Relaxed structures: Cs2CuAuI6

Films of Cs2CuAuI6 with (100) faces were cut to different thicknesses. Each has the bulk's composition, and bare surfaces. Indices refer to the conventional cell of the ordered crystal (I4/mmm). The in-plane lattice was held at the bulk's, and all atoms relaxed.

The (100) surface of Cs2CuAuI6 (I4/mmm), 4.0 Å film, relaxed in HSE06:
10
Lattice="8.4122 0 0 0 12.3179 0 0 0 16.7828" pbc="T T F"
I 2.338 0 6.519
I 6.074 0 6.519
Au 4.206 0 8.391
Cs 0 2.606 8.391
I 4.206 3.753 8.391
Cu 4.206 6.159 8.391
I 4.206 8.565 8.391
Cs 0 9.712 8.391
I 2.338 0 10.264
I 6.074 0 10.264

The (100) surface of Cs2CuAuI6 (I4/mmm), 4.0 Å film, relaxed in PBEsol:
10
Lattice="8.0548 0 0 0 11.7704 0 0 0 16.7828" pbc="T T F"
I 2.164 0 6.52
I 5.891 0 6.52
Au 4.027 0 8.391
Cs 0 2.578 8.391
I 4.027 3.514 8.391
Cu 4.027 5.885 8.391
I 4.027 8.256 8.391
Cs 0 9.192 8.391
I 2.164 0 10.262
I 5.891 0 10.262

The (100) surface of Cs2CuAuI6 (I4/mmm), 4.0 Å film, relaxed in r2SCAN:
10
Lattice="8.2758 0 0 0 12.0807 0 0 0 16.7828" pbc="T T F"
I 2.259 0 6.506
I 6.017 0 6.506
Au 4.138 0 8.391
Cs 0 2.635 8.391
I 4.138 3.654 8.391
Cu 4.138 6.04 8.391
I 4.138 8.427 8.391
Cs 0 9.445 8.391
I 2.259 0 10.277
I 6.017 0 10.277

The (100) surface of Cs2CuAuI6 (I4/mmm), 8.1 Å film, relaxed in HSE06:
20
Lattice="8.4122 0 0 0 12.3179 0 0 0 20.8101" pbc="T T F"
I 2.292 0 6.565
I 6.12 0 6.565
I 4.206 3.741 8.202
I 4.206 8.577 8.202
Au 4.206 0 8.399
Cu 4.206 6.159 8.469
Cs 0 2.766 8.599
Cs 0 9.552 8.599
I 2.363 0 10.322
I 6.049 0 10.322
I 1.843 6.159 10.488
I 6.569 6.159 10.488
Cs 4.206 3.393 12.211
Cs 4.206 8.925 12.211
Cu 0 0 12.341
Au 0 6.159 12.411
I 0 2.418 12.608
I 0 9.9 12.608
I 1.914 6.159 14.245
I 6.498 6.159 14.245

The (100) surface of Cs2CuAuI6 (I4/mmm), 8.1 Å film, relaxed in PBEsol:
20
Lattice="8.0548 0 0 0 11.7704 0 0 0 20.8101" pbc="T T F"
I 2.084 0 6.64
I 5.97 0 6.64
I 4.027 3.507 8.176
I 4.027 8.263 8.176
Au 4.027 0 8.455
Cs 0 2.679 8.64
Cs 0 9.091 8.64
Cu 4.027 5.885 8.695
I 2.198 0 10.428
I 5.857 0 10.428
I 1.83 5.885 10.382
I 6.225 5.885 10.382
Cu 0 0 12.115
Cs 4.027 3.206 12.17
Cs 4.027 8.565 12.17
Au 0 5.885 12.355
I 0 2.378 12.634
I 0 9.393 12.634
I 1.943 5.885 14.17
I 6.112 5.885 14.17

The (100) surface of Cs2CuAuI6 (I4/mmm), 8.1 Å film, relaxed in r2SCAN:
20
Lattice="8.2758 0 0 0 12.0807 0 0 0 20.8101" pbc="T T F"
I 2.192 0 6.572
I 6.084 0 6.572
I 4.138 3.652 8.17
I 4.138 8.429 8.17
Au 4.138 0 8.412
Cs 0 2.758 8.579
Cs 0 9.322 8.579
Cu 4.138 6.04 8.715
I 2.276 0 10.385
I 5.999 0 10.385
I 1.861 6.04 10.425
I 6.414 6.04 10.425
Cu 0 0 12.095
Cs 4.138 3.282 12.231
Cs 4.138 8.799 12.231
Au 0 6.04 12.398
I 0 2.389 12.64
I 0 9.692 12.64
I 1.946 6.04 14.238
I 6.33 6.04 14.238

The (100) surface of Cs2CuAuI6 (I4/mmm), 12.1 Å film, relaxed in HSE06:
30
Lattice="8.4122 0 0 0 12.3179 0 0 0 24.8374" pbc="T T F"
I 2.304 0 6.364
I 6.109 0 6.364
Au 4.206 0 8.199
I 4.206 3.74 8.208
I 4.206 8.578 8.208
Cs 0 2.822 8.433
Cs 0 9.496 8.433
Cu 4.206 6.159 8.512
I 2.358 0 10.105
I 6.055 0 10.105
I 1.878 6.159 10.522
I 6.535 6.159 10.522
Cu 0 0 12.419
I 0 2.447 12.419
Cs 4.206 3.186 12.419
Au 0 6.159 12.419
Cs 4.206 9.132 12.419
I 0 9.871 12.419
I 1.878 6.159 14.316
I 6.535 6.159 14.316
I 2.358 0 14.733
I 6.055 0 14.733
Cu 4.206 6.159 16.326
Cs 0 2.822 16.404
Cs 0 9.496 16.404
Au 4.206 0 16.638
I 4.206 3.74 16.629
I 4.206 8.578 16.629
I 2.304 0 18.473
I 6.109 0 18.473

The (100) surface of Cs2CuAuI6 (I4/mmm), 12.1 Å film, relaxed in PBEsol:
30
Lattice="8.0548 0 0 0 11.7704 0 0 0 24.8374" pbc="T T F"
I 2.104 0 6.577
I 5.951 0 6.577
I 4.027 3.512 8.19
I 4.027 8.259 8.19
Au 4.027 0 8.398
Cs 0 2.74 8.532
Cs 0 9.031 8.532
Cu 4.027 5.885 8.76
I 2.183 0 10.33
I 5.871 0 10.33
I 1.884 5.885 10.486
I 6.171 5.885 10.486
Cu 0 0 12.419
I 0 2.461 12.419
Cs 4.027 3.026 12.419
Au 0 5.885 12.419
Cs 4.027 8.745 12.419
I 0 9.31 12.419
I 1.884 5.885 14.351
I 6.171 5.885 14.351
I 2.183 0 14.507
I 5.871 0 14.507
Cu 4.027 5.885 16.077
Cs 0 2.74 16.305
Cs 0 9.031 16.305
Au 4.027 0 16.439
I 4.027 3.512 16.648
I 4.027 8.259 16.648
I 2.104 0 18.26
I 5.951 0 18.26

The (100) surface of Cs2CuAuI6 (I4/mmm), 12.1 Å film, relaxed in r2SCAN:
30
Lattice="8.2758 0 0 0 12.0807 0 0 0 24.8374" pbc="T T F"
I 2.214 0 6.435
I 6.062 0 6.435
I 4.138 3.656 8.149
I 4.138 8.425 8.149
Au 4.138 0 8.279
Cs 0 2.816 8.439
Cs 0 9.265 8.439
Cu 4.138 6.04 8.755
I 2.275 0 10.211
I 6.001 0 10.211
I 1.911 6.04 10.479
I 6.365 6.04 10.479
Cu 0 0 12.419
I 0 2.462 12.419
Cs 4.138 3.088 12.419
Au 0 6.04 12.419
Cs 4.138 8.993 12.419
I 0 9.619 12.419
I 1.911 6.04 14.358
I 6.365 6.04 14.358
I 2.275 0 14.626
I 6.001 0 14.626
Cu 4.138 6.04 16.082
Cs 0 2.816 16.399
Cs 0 9.265 16.399
Au 4.138 0 16.559
I 4.138 3.656 16.689
I 4.138 8.425 16.689
I 2.214 0 18.403
I 6.062 0 18.403

The (100) surface of Cs2CuAuI6 (I4/mmm), 16.1 Å film, relaxed in HSE06:
40
Lattice="8.4122 0 0 0 12.3179 0 0 0 28.8647" pbc="T T F"
I 2.304 0 6.298
I 6.108 0 6.298
Au 4.206 0 8.134
I 4.206 3.741 8.102
I 4.206 8.577 8.102
Cs 0 2.81 8.374
Cu 4.206 6.159 8.401
Cs 0 9.508 8.374
I 2.357 0 10.037
I 6.055 0 10.037
I 1.868 6.159 10.376
I 6.544 6.159 10.376
Cs 4.206 3.121 12.301
Au 0 6.159 12.272
Cs 4.206 9.197 12.301
Cu 0 0 12.435
I 0 2.449 12.371
I 0 9.869 12.371
I 1.887 6.159 14.152
I 6.525 6.159 14.152
I 2.319 0 14.713
I 6.093 0 14.713
Cu 4.206 6.159 16.43
I 4.206 3.71 16.494
I 4.206 8.608 16.494
Au 4.206 0 16.592
Cs 0 3.038 16.564
Cs 0 9.28 16.564
I 2.338 0 18.489
I 6.075 0 18.489
I 1.849 6.159 18.828
I 6.563 6.159 18.828
Cu 0 0 20.464
Cs 4.206 3.349 20.491
Cs 4.206 8.969 20.491
Au 0 6.159 20.731
I 0 2.418 20.763
I 0 9.9 20.763
I 1.902 6.159 22.567
I 6.51 6.159 22.567

The (100) surface of Cs2CuAuI6 (I4/mmm), 16.1 Å film, relaxed in PBEsol:
40
Lattice="8.0548 0 0 0 11.7704 0 0 0 28.8647" pbc="T T F"
I 2.107 0 6.577
I 5.947 0 6.577
I 4.027 3.513 8.19
I 4.027 8.258 8.19
Au 4.027 0 8.405
Cs 0 2.718 8.542
Cs 0 9.052 8.542
Cu 4.027 5.885 8.741
I 2.178 0 10.331
I 5.877 0 10.331
I 1.873 5.885 10.463
I 6.181 5.885 10.463
I 0 2.463 12.429
Cs 4.027 2.968 12.383
Au 0 5.885 12.392
Cs 4.027 8.802 12.383
I 0 9.307 12.429
Cu 0 0 12.496
I 1.902 5.885 14.289
I 6.153 5.885 14.289
I 2.126 0 14.576
I 5.929 0 14.576
I 4.027 3.422 16.435
Cu 4.027 5.885 16.368
I 4.027 8.348 16.435
Au 4.027 0 16.472
Cs 0 2.917 16.482
Cs 0 8.854 16.482
I 2.154 0 18.402
I 5.901 0 18.402
I 1.85 5.885 18.534
I 6.205 5.885 18.534
Cu 0 0 20.124
Cs 4.027 3.167 20.323
Cs 4.027 8.604 20.323
Au 0 5.885 20.46
I 0 2.373 20.674
I 0 9.398 20.674
I 1.92 5.885 22.288
I 6.135 5.885 22.288

The (100) surface of Cs2CuAuI6 (I4/mmm), 16.1 Å film, relaxed in r2SCAN:
40
Lattice="8.2758 0 0 0 12.0807 0 0 0 28.8647" pbc="T T F"
I 2.216 0 6.387
I 6.06 0 6.387
I 4.138 3.657 8.088
I 4.138 8.424 8.088
Au 4.138 0 8.235
Cs 0 2.792 8.404
Cs 0 9.288 8.404
Cu 4.138 6.04 8.673
I 2.275 0 10.161
I 6.001 0 10.161
I 1.898 6.04 10.391
I 6.378 6.04 10.391
Cs 4.138 3.033 12.344
Au 0 6.04 12.327
Cs 4.138 9.048 12.344
I 0 2.464 12.39
I 0 9.616 12.39
Cu 0 0 12.542
I 1.916 6.04 14.236
I 6.36 6.04 14.236
I 2.222 0 14.629
I 6.054 0 14.629
Cu 4.138 6.04 16.323
Au 4.138 0 16.538
Cs 0 3.007 16.521
I 4.138 3.576 16.475
I 4.138 8.505 16.475
Cs 0 9.073 16.521
I 2.24 0 18.474
I 6.036 0 18.474
I 1.863 6.04 18.704
I 6.412 6.04 18.704
Cu 0 0 20.192
Cs 4.138 3.248 20.461
Cs 4.138 8.833 20.461
Au 0 6.04 20.63
I 0 2.383 20.776
I 0 9.698 20.776
I 1.922 6.04 22.478
I 6.354 6.04 22.478
